Relaxed crystal structures

Cd2Zn2TeSe3 (C2), relaxed in HSE06+D3:
{"group": "C2", "cell": {"a": 13.122, "b": 5.957, "c": 5.967, "beta": 116.54}, "sites": [["Cd", "4c", 0.1291, 0, 0.8691], ["Zn", "4c", 0.1301, 0.5227, 0.3921], ["Te", "2a", 0, 0.2883, 0], ["Se", "2b", 0, 0.7376, 0.5], ["Se", "4c", 0.2499, 0.2638, 0.7243]]}

Cu2ZnSnTeSe3 (Cm), relaxed in HSE06+D3:
{"group": "Cm", "cell": {"a": 8.14, "b": 8.052, "c": 7.029, "beta": 125.1}, "sites": [["Cu", "4b", 0, 0.2354, 0], ["Zn", "2a", 0.5035, 0, 0.5241], ["Sn", "2a", 0.0169, 0, 0.5164], ["Te", "2a", 0.61, 0, 0.2382], ["Se", "2a", 0.1372, 0, 0.2539], ["Se", "4b", 0.1399, 0.2555, 0.7793]]}

Hg2Cd2ZnTe5 (I-4m2), relaxed in HSE06+D3:
{"group": "I-4m2", "cell": {"a": 4.488, "c": 32.044}, "sites": [["Hg", "4e", 0, 0, 0.1986], ["Cd", "4e", 0, 0, 0.4042], ["Zn", "2a", 0, 0, 0], ["Te", "2c", 0, 0.5, 0.25], ["Te", "4f", 0, 0.5, 0.0441], ["Te", "4f", 0, 0.5, 0.6471]]}

HgZn2Te3 (Cc), relaxed in HSE06+D3:
{"group": "Cc", "cell": {"a": 7.547, "b": 13.097, "c": 7.543, "beta": 109.26}, "sites": [["Hg", "4a", 0, 0.0864, 0], ["Zn", "4a", 0.0013, 0.2535, 0.5027], ["Zn", "4a", 0.0023, 0.4173, 0.0019], ["Te", "4a", 0.1102, 0.4177, 0.3696], ["Te", "4a", 0.1333, 0.2597, 0.8712], ["Te", "4a", 0.1363, 0.0917, 0.3902]]}

Cd3ZnTe4 (I-42m), relaxed in HSE06+D3:
{"group": "I-42m", "cell": {"a": 6.341, "c": 12.674}, "sites": [["Cd", "2a", 0, 0, 0], ["Cd", "4d", 0, 0.5, 0.25], ["Zn", "2b", 0, 0, 0.5], ["Te", "8i", 0.2385, 0.2385, 0.3799]]}

Cu2ZnSiTeS3 (Cm), relaxed in HSE06+D3:
{"group": "Cm", "cell": {"a": 7.655, "b": 7.464, "c": 6.569, "beta": 124.68}, "sites": [["Cu", "4b", 0, 0.2169, 0], ["Zn", "2a", 0.4888, 0, 0.4591], ["Si", "2a", 0.9637, 0, 0.4623], ["Te", "2a", 0.3536, 0, 0.7399], ["S", "2a", 0.8586, 0, 0.7002], ["S", "4b", 0.3585, 0.2686, 0.2259]]}

Cu2ZnSiTeS3 (P1), relaxed in HSE06+D3:
{"group": "P1", "cell": {"a": 5.393, "b": 5.425, "c": 6.473, "alpha": 65.82, "beta": 65.78, "gamma": 89.28}, "sites": [["Cu", "1a", 0.992, 0.992, 0.984], ["Cu", "1a", 0.7039, 0.2642, 0.5355], ["Zn", "1a", 0.262, 0.7191, 0.5243], ["Si", "1a", 0.5201, 0.5209, 0.9973], ["Te", "1a", 0.1221, 0.1387, 0.2581], ["S", "1a", 0.6306, 0.6256, 0.2356], ["S", "1a", 0.3922, 0.8576, 0.7666], ["S", "1a", 0.8534, 0.3897, 0.7668]]}

HgZn2Te3 (Imm2), relaxed in HSE06+D3:
{"group": "Imm2", "cell": {"a": 13.081, "b": 4.357, "c": 6.175}, "sites": [["Hg", "2a", 0, 0, 0], ["Zn", "4c", 0.3313, 0, -0.0057], ["Te", "4c", 0.1745, 0, 0.2575], ["Te", "2b", 0, 0.5, 0.7202]]}

CdZn3Te4 (I-42m), relaxed in HSE06+D3:
{"group": "I-42m", "cell": {"a": 6.145, "c": 12.254}, "sites": [["Cd", "2a", 0, 0, 0], ["Zn", "2b", 0, 0, 0.5], ["Zn", "4d", 0, 0.5, 0.25], ["Te", "8i", 0.2614, 0.2614, 0.1298]]}

Cu2ZnSnTeSe3 (P1), relaxed in HSE06+D3:
{"group": "P1", "cell": {"a": 5.74, "b": 5.74, "c": 7, "alpha": 66, "beta": 65.82, "gamma": 89.68}, "sites": [["Cu", "1a", 0.995, 0.995, 0.99], ["Cu", "1a", 0.729, 0.2564, 0.5175], ["Zn", "1a", 0.258, 0.7326, 0.5132], ["Sn", "1a", 0.5103, 0.5093, 1.0008], ["Te", "1a", 0.0977, 0.1081, 0.2667], ["Se", "1a", 0.6388, 0.631, 0.2595], ["Se", "1a", 0.3737, 0.8889, 0.7457], ["Se", "1a", 0.8859, 0.3686, 0.7447]]}
